Relaxed structures from a DFT study of these cases:
- tetrakis(dimethylamido)hafnium adsorbed on a full inhibitor layer of methoxytrimethylsilane (bound by SiMe3(OMe) + H* → SiC3H9* + CH4O; 2.5 per nm²) on amorphous HfO2 with 6.7 OH per nm²
- the reaction Hf(NMe2)4 → HfC8H24N4(H)* (in which the surface's O-H bond parts, with what it took from the surface in brackets; Hf(NMe2)4 = tetrakis(dimethylamido)hafnium) at a full inhibitor layer of methoxytrimethylsilane (bound by SiMe3(OMe) + H* → SiC3H9* + CH4O; 2.5 per nm²) on amorphous HfO2 with 6.7 OH per nm²
- the reaction O-H* + Hf(NMe2)4 → O-Hf(NMe2)3* + HNMe2 (Hf(NMe2)4 = tetrakis(dimethylamido)hafnium) at a full inhibitor layer of methoxytrimethylsilane (bound by SiMe3(OMe) + H* → SiC3H9* + CH4O; 2.5 per nm²) on amorphous HfO2 with 6.7 OH per nm²
- the reaction O-[C3H9Si]* + Hf(NMe2)4 → O-Hf(NMe2)3* + [C3H9Si]NMe2 (Hf(NMe2)4 = tetrakis(dimethylamido)hafnium) at a full inhibitor layer of methoxytrimethylsilane (bound by SiMe3(OMe) + H* → SiC3H9* + CH4O; 2.5 per nm²) on amorphous HfO2 with 6.7 OH per nm²
- tetrakis(dimethylamido)hafnium adsorbed on a full inhibitor layer of methoxytrimethylsilane (bound by SiMe3(OMe) + H* → SiC3H9* + CH4O; 2.5 per nm²), less one molecule per cell, on amorphous HfO2 with 6.7 OH per nm²
- the reaction O-H* + Hf(NMe2)4 → O-Hf(NMe2)3* + HNMe2 (Hf(NMe2)4 = tetrakis(dimethylamido)hafnium) at a full inhibitor layer of methoxytrimethylsilane (bound by SiMe3(OMe) + H* → SiC3H9* + CH4O; 2.5 per nm²), less one molecule per cell, on amorphous HfO2 with 6.7 OH per nm²
- the reaction Hf(NMe2)4 → HfC8H24N4(H)* (in which the surface's O-H bond parts, with what it took from the surface in brackets; Hf(NMe2)4 = tetrakis(dimethylamido)hafnium) at a full inhibitor layer of methoxytrimethylsilane (bound by SiMe3(OMe) + H* → SiC3H9* + CH4O; 2.5 per nm²), less one molecule per cell, on amorphous HfO2 with 6.7 OH per nm²
- the reaction O-[C3H9Si]* + Hf(NMe2)4 → O-Hf(NMe2)3* + [C3H9Si]NMe2 (Hf(NMe2)4 = tetrakis(dimethylamido)hafnium) at a full inhibitor layer of methoxytrimethylsilane (bound by SiMe3(OMe) + H* → SiC3H9* + CH4O; 2.5 per nm²), less one molecule per cell, on amorphous HfO2 with 6.7 OH per nm²

They can include metastable forms and reference structures, such as a clean host or a free molecule. Learned potentials proposed many of the starting structures, and made any amorphous part.

A slab (C9H38Hf28O63Si3), relaxed in r2SCAN+rVV10 with the first 49 atoms held:
141
Lattice="11.0452 0 0 -0.3012 10.8186 0 0 0 30" pbc="T T F"
H 3.936 6.808 6
O 4.147 7.473 6.655
H 0.503 1.544 7.021
H 2.618 3.776 7.005
O 1.034 0.885 7.479
O 1.971 3.436 7.627
H 6.892 8.544 7.691
O 1.544 9.102 7.87
O 9.528 8.735 8.066
Hf 3.057 7.979 8.209
H 4.377 10.627 8.22
O 2.018 6.307 8.3
O 4.565 9.685 8.312
O 6.901 8.257 8.61
Hf -0.088 9.996 8.559
O 10.165 4.413 8.75
Hf 2.333 1.742 8.914
O 4.261 1.958 8.916
Hf 1.026 4.792 8.981
H 6.879 6.044 8.958
O 9.872 0.572 9.287
O 6.962 5.309 9.578
O 7.571 2.533 9.751
Hf 8.725 8.243 9.782
O 1.72 0.124 9.932
Hf 5.617 9.168 10.042
O 1.548 3.061 10.13
Hf 8.717 4.309 10.109
O 3.958 7.954 10.117
Hf 5.618 2.347 10.356
O 9.403 6.454 10.389
O 10.53 9.066 10.431
O 5.564 0.263 10.567
Hf 8.797 1.012 10.78
O 7.66 9.826 10.836
O 0.983 5.385 10.872
O 5.046 4.194 10.951
O 6.887 7.56 10.973
O 9.74 2.813 11.216
Hf 6.206 5.764 11.69
O 1.466 8.172 11.661
Hf 0.733 10.249 11.7
Hf -0.152 6.857 11.828
Hf 0.517 3.438 11.92
O 7.726 4.499 11.956
O 4.279 2.079 12.061
O 6.846 1.814 12.203
Hf 3.387 7.977 12.179
O 5.192 9.052 12.168
O 9.969 0.182 12.262
O 0.999 1.496 12.351
O 4.184 6.128 12.351
Hf 5.168 0.302 12.64
O 10.289 5.046 12.603
O 2.787 10.195 12.567
Hf 7.385 8.704 12.745
Hf 4.04 3.954 12.817
O 9.404 8.107 12.794
O 2.069 4.016 13.152
O 6.755 6.889 13.471
O 6.711 10.471 13.472
Hf 7.49 3.149 13.58
O 5.809 4.31 13.604
O 0.443 9.914 13.732
O 0.369 6.89 13.933
Hf 10.794 1.074 13.998
O -0.054 3.167 14.217
O 2.993 8.104 14.239
O 8.863 1.751 14.293
O 4.51 0 14.557
Hf 10.226 5.165 14.591
O 3.856 2.778 14.811
O 8.294 4.682 14.829
Hf 10.135 8.608 14.752
O 7.928 8.781 14.848
Hf 2.25 10.077 14.76
O 6.495 1.878 14.955
H 5.795 4.796 15
Hf 7.902 0.165 15.139
O 1.561 1.24 15.077
Hf 1.872 3.363 15.114
O 3.215 5.226 15.149
Hf 7.395 6.672 15.365
Hf 1.908 6.823 15.385
O 9.616 10.538 15.397
O 9.436 6.85 15.627
O 0.753 5.052 15.828
Hf 4.825 1.464 15.913
O 5.898 5.247 15.914
O 0.985 8.645 15.87
O 3.09 10.81 16.689
O 6.704 0.139 16.842
H 6.345 8.535 16.832
O 6.463 7.582 16.872
Hf 4.193 4.886 16.951
O 2.57 3.472 17.169
O 2.952 6.641 17.202
H 10.471 2.889 17.301
H 2.758 0.129 17.399
H 0.313 1.355 17.368
O 5.136 2.939 17.415
H 6.054 3.063 17.681
C 0.075 2.266 17.926
H 3.042 7.166 17.999
H 7.584 4.495 18.068
H 9.146 10.119 18.101
H 8.111 8.685 18.196
H 8.247 2.189 18.41
Si 1.6 3.182 18.497
H 8.028 6.131 18.526
Si 6.803 10.804 18.457
H 0.602 5.437 18.609
C 8.283 9.678 18.613
O 4.786 5.463 18.747
H 10.536 1.974 18.803
C 7.662 5.179 18.918
H 4.861 9.322 18.881
C 7.623 1.649 19.128
H 4.807 0.197 19.247
H 2.701 1.101 19.346
C 1.132 4.788 19.309
C 5.264 10.233 19.33
H 6.775 2.28 19.391
H 8.426 4.778 19.589
C 2.553 2.124 19.701
H 2.016 5.318 19.672
H 8.556 9.561 19.666
Si 6.03 5.483 19.806
H 3.539 2.558 19.883
H 6.459 7.9 19.948
H 8.217 1.528 20.038
H 0.479 4.602 20.166
H 5.437 10.047 20.392
H 2.032 2.06 20.659
H 5.509 3.2 20.735
C 6.175 7.13 20.664
C 5.702 4.198 21.132
H 5.236 7.43 21.135
H 6.943 7.093 21.442
H 4.82 4.49 21.71
H 6.541 4.121 21.828

A slab (C17H62Hf29N4O63Si3), relaxed in r2SCAN+rVV10 with the first 49 atoms held:
178
Lattice="11.0452 0 0 -0.3012 10.8186 0 0 0 32.5" pbc="T T F"
H 3.936 6.808 6
O 4.147 7.473 6.655
H 0.503 1.544 7.021
H 2.618 3.776 7.005
O 1.034 0.885 7.479
O 1.971 3.436 7.627
H 6.892 8.544 7.691
O 1.544 9.102 7.869
O 9.528 8.735 8.066
Hf 3.057 7.979 8.209
H 4.377 10.627 8.22
O 2.018 6.307 8.3
O 4.565 9.685 8.312
O 6.901 8.257 8.61
Hf -0.088 9.996 8.559
O 10.165 4.413 8.75
Hf 2.333 1.742 8.914
O 4.261 1.958 8.916
Hf 1.026 4.792 8.981
H 6.879 6.044 8.958
O 9.872 0.572 9.287
O 6.962 5.309 9.578
O 7.571 2.533 9.751
Hf 8.725 8.243 9.782
O 1.72 0.124 9.932
Hf 5.617 9.168 10.042
O 1.548 3.061 10.13
Hf 8.717 4.309 10.109
O 3.958 7.954 10.117
Hf 5.618 2.347 10.356
O 9.403 6.454 10.389
O 10.53 9.066 10.431
O 5.564 0.263 10.567
Hf 8.797 1.012 10.78
O 7.66 9.826 10.836
O 0.983 5.385 10.872
O 5.046 4.194 10.951
O 6.887 7.56 10.973
O 9.74 2.813 11.216
Hf 6.206 5.764 11.69
O 1.466 8.172 11.661
Hf 0.733 10.249 11.7
Hf -0.152 6.857 11.828
Hf 0.517 3.438 11.92
O 7.726 4.499 11.956
O 4.279 2.079 12.061
O 6.846 1.814 12.203
Hf 3.387 7.977 12.179
O 5.192 9.052 12.168
O 9.981 0.177 12.255
O 1.012 1.497 12.345
O 4.188 6.133 12.346
Hf 5.172 0.299 12.638
O 10.278 5.052 12.603
O 2.796 10.185 12.58
Hf 7.391 8.705 12.737
Hf 4.032 3.963 12.801
O 9.42 8.107 12.785
O 2.057 4.062 13.135
O 6.76 6.899 13.481
O 6.705 10.464 13.458
Hf 7.458 3.162 13.599
O 5.788 4.324 13.633
O 0.462 9.915 13.73
O 0.373 6.876 13.95
Hf 10.799 1.082 13.985
O -0.056 3.172 14.188
O 8.864 1.774 14.273
O 2.999 8.086 14.261
O 4.531 0.012 14.565
Hf 10.203 5.163 14.589
O 3.817 2.768 14.658
Hf 10.16 8.608 14.743
Hf 2.27 10.055 14.748
O 7.963 8.792 14.819
O 8.267 4.696 14.853
O 6.498 1.852 15.034
Hf 7.926 0.165 15.115
O 1.55 1.259 15.076
Hf 1.86 3.378 15.084
H 5.711 4.935 15.077
O 3.208 5.187 15.194
Hf 7.401 6.74 15.391
Hf 1.908 6.781 15.42
O 9.642 10.549 15.379
O 9.444 6.86 15.632
O 0.725 5.004 15.836
Hf 4.715 1.566 15.855
O 1 8.648 15.875
O 5.826 5.409 15.967
O 3.389 0.082 16.665
O 6.586 7.742 16.92
H 6.6 8.709 16.902
O 6.762 10.776 16.947
H 9.319 2.038 17.133
O 2.692 3.266 17.125
Hf 4.159 4.93 17.079
H 6.21 3.224 17.231
H 2.695 0.292 17.297
H 0.458 1.074 17.314
O 5.268 3.029 17.306
O 2.734 6.473 17.295
H 7.924 2.805 17.879
H 2.784 8.981 17.916
H 9.721 10.006 17.923
C 8.68 2.032 18.022
H 7.069 5.338 18.122
H 2.72 6.881 18.236
Si 7.883 0.358 18.322
C 0.908 1.198 18.3
H 8.777 4.854 18.308
H 8.341 6.561 18.261
H 4.43 8.493 18.284
H 0.173 4.399 18.354
H 1.441 0.27 18.54
Si 1.965 2.729 18.535
H 8.493 8.887 18.503
C 8.015 5.579 18.605
C 8.903 9.89 18.638
C 3.474 8.771 18.737
H 9.301 2.354 18.861
O 4.656 5.464 18.906
H 0.099 1.244 19.031
C 0.874 4.111 19.142
H 3.822 1.353 19.334
H 6.473 7.759 19.266
H 0.911 8.146 19.256
H 3.603 9.712 19.293
H 1.456 4.999 19.399
H 6.043 1.383 19.587
N 2.951 7.699 19.576
H 9.329 9.96 19.643
C 6.674 0.504 19.731
C 3.3 2.231 19.723
H 5.712 10.455 19.765
H 4.028 3.024 19.89
H 0.312 3.802 20.027
C 1.635 8.059 20.082
C 6.586 7.91 20.345
Si 7.876 5.534 20.447
H 10.292 5.769 20.533
H 7.53 8.432 20.533
H 6.79 3.305 20.562
H 1.647 9.02 20.617
H 7.167 0.596 20.702
H 2.857 1.946 20.682
Hf 4.18 6.386 20.67
H 5.792 8.561 20.723
H 1.261 7.304 20.776
H 8.523 3.229 20.856
H 9.57 7.292 21.008
C 7.617 3.802 21.073
C 9.486 6.208 21.125
N 6.528 6.608 21.059
H 3.87 9.552 21.246
N 3.316 4.897 21.751
H 5.25 4.096 21.916
H 1.317 5.509 21.911
H 7.451 3.744 22.15
H 1.576 3.777 22.161
H 9.668 5.962 22.173
H 3.974 2.943 22.272
C 2.005 4.777 22.335
N 3.879 7.733 22.313
C 3.869 9.177 22.27
C 4.261 3.998 22.374
C 6.774 6.855 22.508
H 7.799 7.195 22.68
H 2.982 9.597 22.773
H 4.745 9.621 22.783
H 6.08 7.612 22.859
H 6.604 5.94 23.078
H 2.027 4.933 23.425
H 4.374 4.201 23.453
C 3.765 7.333 23.699
H 3.834 6.252 23.812
H 2.806 7.658 24.135
H 4.551 7.781 24.337

A slab (C12H47Hf29N3O63Si2), relaxed in r2SCAN+rVV10 with the first 49 atoms held:
156
Lattice="11.0452 0 0 -0.3012 10.8186 0 0 0 32.5" pbc="T T F"
H 3.936 6.808 6
O 4.147 7.473 6.655
H 0.503 1.544 7.021
H 2.618 3.776 7.005
O 1.034 0.885 7.479
O 1.971 3.436 7.627
H 6.892 8.544 7.691
O 1.544 9.102 7.869
O 9.528 8.735 8.066
Hf 3.057 7.979 8.209
H 4.377 10.627 8.22
O 2.018 6.307 8.3
O 4.565 9.685 8.312
O 6.901 8.257 8.61
Hf -0.088 9.996 8.559
O 10.165 4.413 8.75
Hf 2.333 1.742 8.914
O 4.261 1.958 8.916
Hf 1.026 4.792 8.981
H 6.879 6.044 8.958
O 9.872 0.572 9.287
O 6.962 5.309 9.578
O 7.571 2.533 9.751
Hf 8.725 8.243 9.782
O 1.72 0.124 9.932
Hf 5.617 9.168 10.042
O 1.548 3.061 10.13
Hf 8.717 4.309 10.109
O 3.958 7.954 10.117
Hf 5.618 2.347 10.356
O 9.403 6.454 10.389
O 10.53 9.066 10.431
O 5.564 0.263 10.567
Hf 8.797 1.012 10.78
O 7.66 9.826 10.836
O 0.983 5.385 10.872
O 5.046 4.194 10.951
O 6.887 7.56 10.973
O 9.74 2.813 11.216
Hf 6.206 5.764 11.69
O 1.466 8.172 11.661
Hf 0.733 10.249 11.7
Hf -0.152 6.857 11.828
Hf 0.517 3.438 11.92
O 7.726 4.499 11.956
O 4.279 2.079 12.061
O 6.846 1.814 12.203
Hf 3.387 7.977 12.179
O 5.192 9.052 12.168
O 9.972 0.172 12.253
O 0.994 1.49 12.34
O 4.177 6.122 12.343
Hf 5.177 0.304 12.647
O 10.289 5.046 12.599
O 2.792 10.201 12.579
Hf 4.041 3.964 12.813
O 9.402 8.104 12.803
Hf 7.383 8.688 12.751
O 2.074 3.968 13.14
O 6.75 6.885 13.477
O 6.723 10.462 13.462
Hf 7.491 3.151 13.576
O 5.809 4.31 13.602
O 0.445 9.91 13.73
O 0.383 6.887 13.928
Hf 10.789 1.069 13.98
O -0.067 3.165 14.214
O 2.996 8.1 14.244
O 8.861 1.743 14.274
Hf 10.234 5.168 14.585
O 4.235 10.789 14.578
O 8.294 4.693 14.833
Hf 10.148 8.604 14.753
Hf 2.253 10.079 14.755
O 6.495 1.859 14.915
O 3.882 2.8 14.898
O 7.915 8.768 14.875
H 5.777 4.862 14.959
Hf 7.898 0.165 15.129
O 1.546 1.244 15.058
Hf 1.857 3.35 15.112
O 3.186 5.197 15.089
Hf 7.43 6.661 15.387
Hf 1.925 6.814 15.404
O 9.612 10.537 15.384
O 9.466 6.846 15.623
O 0.753 5.048 15.823
Hf 4.859 1.443 15.935
O 5.865 5.305 15.882
O 0.989 8.648 15.87
O 3.331 0.068 16.666
O 6.774 0.227 16.917
Hf 4.171 4.802 16.883
H 9.17 2.261 16.951
O 6.731 7.457 17.079
O 2.485 3.442 17.172
O 3.026 6.603 17.174
H 6.826 8.407 17.188
H 2.646 0.303 17.3
H 0.264 1.351 17.351
O 5.102 2.875 17.429
H 7.698 3.094 17.41
H 4.309 9.203 17.692
C 8.442 2.374 17.762
H 9.348 10.139 17.87
H 3.244 7.137 17.986
Si 7.636 0.752 18.251
C 0.682 1.49 18.349
H 5.517 3.003 18.284
H 10.792 4.548 18.336
H 1.255 0.588 18.59
H 8.974 2.819 18.607
Si 1.694 3.05 18.581
O 4.723 5.197 18.747
C 8.592 10.249 18.652
H 1.845 8.758 18.766
C 4.524 9.138 18.762
H 8.094 9.283 18.782
H 5.597 8.945 18.869
C 0.578 4.473 19.04
H 1.115 5.424 18.987
H 10.894 1.504 19.055
H 7.887 5.653 19.194
H 4.319 10.123 19.202
N 3.75 8.099 19.433
H 8.755 7.165 19.454
H 5.629 1.475 19.631
H 3.476 1.737 19.628
H 9.116 10.471 19.585
C 2.388 8.528 19.697
C 6.616 1.041 19.793
C 2.926 2.637 19.919
C 8.126 6.409 19.945
H 0.169 4.361 20.048
H 3.646 3.43 20.125
Hf 4.965 6.555 20.096
H 1.831 7.749 20.221
H 2.368 9.434 20.321
H 6.472 0.114 20.35
H 7.173 1.727 20.439
N 6.911 6.977 20.487
H 8.733 5.935 20.731
H 2.393 2.402 20.845
H 2.331 5.563 20.919
H 7.73 8.854 21.055
C 7.156 8.012 21.468
N 4.193 5.878 21.848
H 6.208 8.42 21.849
C 2.792 5.518 21.91
H 2.649 4.493 22.283
H 7.712 7.632 22.339
H 2.226 6.193 22.57
C 4.84 5.727 23.134
H 5.896 5.992 23.066
H 4.776 4.69 23.496
H 4.374 6.365 23.9

A slab (C14H54Hf29N4O63Si2), relaxed in r2SCAN+rVV10 with the first 49 atoms held:
166
Lattice="11.0452 0 0 -0.3012 10.8186 0 0 0 32.5" pbc="T T F"
H 3.936 6.808 6
O 4.147 7.473 6.655
H 0.503 1.544 7.021
H 2.618 3.776 7.005
O 1.034 0.885 7.479
O 1.971 3.436 7.627
H 6.892 8.544 7.691
O 1.544 9.102 7.869
O 9.528 8.735 8.066
Hf 3.057 7.979 8.209
H 4.377 10.627 8.22
O 2.018 6.307 8.3
O 4.565 9.685 8.312
O 6.901 8.257 8.61
Hf -0.088 9.996 8.559
O 10.165 4.413 8.75
Hf 2.333 1.742 8.914
O 4.261 1.958 8.916
Hf 1.026 4.792 8.981
H 6.879 6.044 8.958
O 9.872 0.572 9.287
O 6.962 5.309 9.578
O 7.571 2.533 9.751
Hf 8.725 8.243 9.782
O 1.72 0.124 9.932
Hf 5.617 9.168 10.042
O 1.548 3.061 10.13
Hf 8.717 4.309 10.109
O 3.958 7.954 10.117
Hf 5.618 2.347 10.356
O 9.403 6.454 10.389
O 10.53 9.066 10.431
O 5.564 0.263 10.567
Hf 8.797 1.012 10.78
O 7.66 9.826 10.836
O 0.983 5.385 10.872
O 5.046 4.194 10.951
O 6.887 7.56 10.973
O 9.74 2.813 11.216
Hf 6.206 5.764 11.69
O 1.466 8.172 11.661
Hf 0.733 10.249 11.7
Hf -0.152 6.857 11.828
Hf 0.517 3.438 11.92
O 7.726 4.499 11.956
O 4.279 2.079 12.061
O 6.846 1.814 12.203
Hf 3.387 7.977 12.179
O 5.192 9.052 12.168
O 9.911 0.18 12.284
O 0.962 1.466 12.339
O 4.178 6.115 12.334
O 10.273 5.034 12.567
O 2.756 10.173 12.551
Hf 5.213 0.324 12.653
Hf 4.051 3.994 12.812
O 9.402 8.1 12.842
Hf 7.393 8.677 12.759
O 2.097 3.875 13.145
O 6.788 6.855 13.483
O 6.729 10.433 13.489
Hf 7.466 3.136 13.595
O 5.798 4.331 13.645
O 0.41 9.894 13.728
O 0.411 6.831 13.89
Hf 10.735 1.058 13.985
O -0.078 3.146 14.162
O 3.033 8.091 14.238
O 8.841 1.784 14.383
O 4.44 0.01 14.511
Hf 10.247 5.129 14.545
Hf 2.234 10.054 14.719
O 6.42 1.848 14.824
O 8.278 4.727 14.829
Hf 10.15 8.616 14.809
O 7.878 8.7 14.943
H 5.757 5.039 14.961
O 3.241 5.193 14.984
O 1.515 1.21 15.079
Hf 1.855 3.27 15.114
Hf 7.851 0.15 15.189
O 3.891 2.85 15.191
Hf 1.938 6.752 15.321
Hf 7.511 6.65 15.381
O 9.589 10.515 15.387
O 9.519 6.803 15.6
O 0.775 5.002 15.758
O 1.008 8.585 15.818
O 5.84 5.462 15.904
Hf 4.961 1.242 16.021
O 6.551 0.093 16.692
O 3.04 10.741 16.685
Hf 4.149 4.585 16.756
O 2.911 6.366 17.141
H 10.495 2.325 17.225
O 2.368 3.477 17.217
H 4.925 8.248 17.163
H 2.673 0.17 17.331
O 5.119 2.76 17.473
O 7.239 7.259 17.486
H 0.436 9.806 17.506
H 10.239 4.046 17.592
H 0.19 7.314 17.61
H 6.482 6.733 17.793
C 10.641 3.108 17.979
H 2.816 6.656 18.049
H 5.794 2.825 18.151
C 4.626 8.41 18.197
H 3.619 8.835 18.181
N 9.779 8.753 18.174
H 5.717 10.09 18.161
H 10.181 10.809 18.172
H 9.783 6.643 18.326
C 10.71 9.863 18.279
C 10.475 7.491 18.377
Si 1.372 3.29 18.519
O 4.734 5.168 18.619
H 7.431 3.804 18.689
H 4.619 7.454 18.722
H 6.798 0.961 18.756
H 1.507 0.849 18.861
H 8.341 1.779 18.89
H 10.043 2.827 18.851
N 5.567 9.333 18.851
Hf 7.89 8.716 19.005
H 7.742 5.424 19.247
H 1.03 5.628 19.201
H 0.173 9.854 19.258
C 7.66 1.09 19.407
H 2.998 1.646 19.387
C 1.91 1.72 19.38
H -0.063 7.473 19.356
C 7.302 4.471 19.547
C 1.477 4.752 19.673
N 8.003 10.653 19.698
H 3.996 10.393 19.809
H 2.507 4.996 19.936
Si 5.496 4.72 19.986
H 4.935 2.259 20.145
C 4.93 9.877 20.061
H 10.073 0.834 20.315
H 7.34 1.596 20.332
H 1.561 1.662 20.414
H 7.899 4.068 20.367
H 9.445 6.161 20.4
H 0.924 4.553 20.596
H 5.598 10.568 20.568
C 9.354 0.086 20.677
H 4.687 9.058 20.741
C 4.846 3.146 20.773
N 8.15 7.788 20.808
H 5.693 6.994 20.946
H 9.615 9.998 20.91
H 3.797 3.245 21.06
C 9.017 6.706 21.236
C 5.26 6.049 21.272
H 4.194 6.201 21.464
H 8.926 0.472 21.615
H 5.418 2.958 21.687
H 6.991 9.289 21.751
H 8.463 5.987 21.857
H 9.847 7.09 21.85
C 7.622 8.438 22.002
H 5.73 5.778 22.221
H 7.028 7.738 22.602
H 8.439 8.803 22.642

A slab (C14H54Hf29N4O63Si2), relaxed in r2SCAN+rVV10 with the first 49 atoms held:
166
Lattice="11.0452 0 0 -0.3012 10.8186 0 0 0 32.5" pbc="T T F"
H 3.936 6.808 6
O 4.147 7.473 6.655
H 0.503 1.544 7.021
H 2.618 3.776 7.005
O 1.034 0.885 7.479
O 1.971 3.436 7.627
H 6.892 8.544 7.691
O 1.544 9.102 7.869
O 9.528 8.735 8.066
Hf 3.057 7.979 8.209
H 4.377 10.627 8.22
O 2.018 6.307 8.3
O 4.565 9.685 8.312
O 6.901 8.257 8.61
Hf -0.088 9.996 8.559
O 10.165 4.413 8.75
Hf 2.333 1.742 8.914
O 4.261 1.958 8.916
Hf 1.026 4.792 8.981
H 6.879 6.044 8.958
O 9.872 0.572 9.287
O 6.962 5.309 9.578
O 7.571 2.533 9.751
Hf 8.725 8.243 9.782
O 1.72 0.124 9.932
Hf 5.617 9.168 10.042
O 1.548 3.061 10.13
Hf 8.717 4.309 10.109
O 3.958 7.954 10.117
Hf 5.618 2.347 10.356
O 9.403 6.454 10.389
O 10.53 9.066 10.431
O 5.564 0.263 10.567
Hf 8.797 1.012 10.78
O 7.66 9.826 10.836
O 0.983 5.385 10.872
O 5.046 4.194 10.951
O 6.887 7.56 10.973
O 9.74 2.813 11.216
Hf 6.206 5.764 11.69
O 1.466 8.172 11.661
Hf 0.733 10.249 11.7
Hf -0.152 6.857 11.828
Hf 0.517 3.438 11.92
O 7.726 4.499 11.956
O 4.279 2.079 12.061
O 6.846 1.814 12.203
Hf 3.387 7.977 12.179
O 5.192 9.052 12.168
O 9.958 0.165 12.264
O 0.983 1.48 12.341
O 4.176 6.113 12.337
O 2.793 10.18 12.545
Hf 5.155 0.3 12.632
O 10.295 5.039 12.594
Hf 7.384 8.703 12.741
Hf 4.035 3.992 12.792
O 9.404 8.095 12.785
O 2.088 3.887 13.157
O 6.743 6.888 13.47
O 6.694 10.463 13.486
Hf 7.487 3.131 13.606
O 5.791 4.269 13.613
O 0.45 9.905 13.731
O 0.381 6.884 13.915
Hf 10.791 1.067 13.99
O -0.067 3.16 14.226
O 3.013 8.11 14.235
O 8.865 1.732 14.262
O 4.439 0.115 14.529
Hf 10.222 5.159 14.578
Hf 10.151 8.596 14.741
O 8.28 4.701 14.807
O 7.95 8.77 14.83
Hf 2.248 10.078 14.758
H 5.8 4.874 14.929
O 3.205 5.191 15.022
Hf 7.915 0.137 15.14
O 1.57 1.231 15.074
O 6.564 1.872 15.08
O 3.916 2.852 15.194
Hf 1.861 3.337 15.152
Hf 7.411 6.701 15.37
Hf 1.933 6.799 15.371
O 9.632 10.524 15.393
O 9.449 6.844 15.621
O 0.754 5.07 15.8
O 5.879 5.315 15.857
O 0.995 8.613 15.866
Hf 4.919 1.334 16.052
O 3.099 10.697 16.703
O 6.238 10.708 16.697
Hf 4.189 4.672 16.806
O 6.563 7.729 16.889
H 6.136 9.769 16.954
O 3.043 6.497 17.125
O 2.383 3.57 17.228
H 10.947 1.827 17.27
H 10.218 3.447 17.34
H 5.924 7.251 17.433
H 2.506 10.73 17.46
O 5.024 2.775 17.581
H -0.075 9.939 17.649
C 10.79 2.706 17.905
H 7.652 4.092 17.897
H 3.143 6.927 17.976
H 8.144 5.782 18.096
H 10.129 7.556 18.056
H 9.512 10.605 18.418
H 5.388 2.794 18.468
Si 1.358 3.428 18.523
O 4.945 5.386 18.537
C 7.789 4.894 18.629
H 0.627 5.789 18.618
C 10.513 10.189 18.617
H 10.163 2.388 18.743
H 8.659 8.269 18.729
H 3.522 9.118 18.701
C 9.685 7.958 18.979
H 0.359 0.187 19.062
H 2.098 8.131 19.083
H 2.478 1.337 19.284
H 8.594 4.596 19.309
C 1.053 5.079 19.33
C 2.975 8.625 19.521
N 10.456 9.051 19.515
Si 6.206 5.256 19.567
C 2.2 2.291 19.738
H 1.979 5.502 19.732
H 9.626 7.144 19.705
H 6.468 7.703 19.892
H 3.642 7.847 19.932
H 3.122 2.756 20.1
H 4.448 0.092 20.231
H 0.351 4.978 20.164
H 5.932 2.849 20.361
N 2.541 9.568 20.535
H 1.577 2.06 20.607
C 6.396 6.833 20.55
H 9.685 0.855 20.84
C 5.905 3.857 20.789
C 3.64 10.357 21.04
Hf 0.584 9.408 21.113
H 7.304 6.807 21.16
H 5.548 6.987 21.223
H 4.939 3.974 21.286
H 4.404 9.733 21.527
H 6.676 3.874 21.565
H 10.5 2.188 21.681
H 3.587 0.274 21.766
C 10.161 1.143 21.78
N 0.205 0.25 22.094
H 2.478 7.076 22.241
N 0.505 7.767 22.31
H 1.264 5.799 22.435
H 9.386 1.135 22.562
H 9.906 6.461 22.589
H 9.503 8.184 22.57
C 1.525 6.831 22.715
C 10.26 7.459 22.893
C 0.845 0.592 23.347
H 1.308 1.591 23.314
H 1.337 10.693 23.588
H 1.679 6.84 23.805
H 10.284 7.478 23.993
H 0.136 0.587 24.189
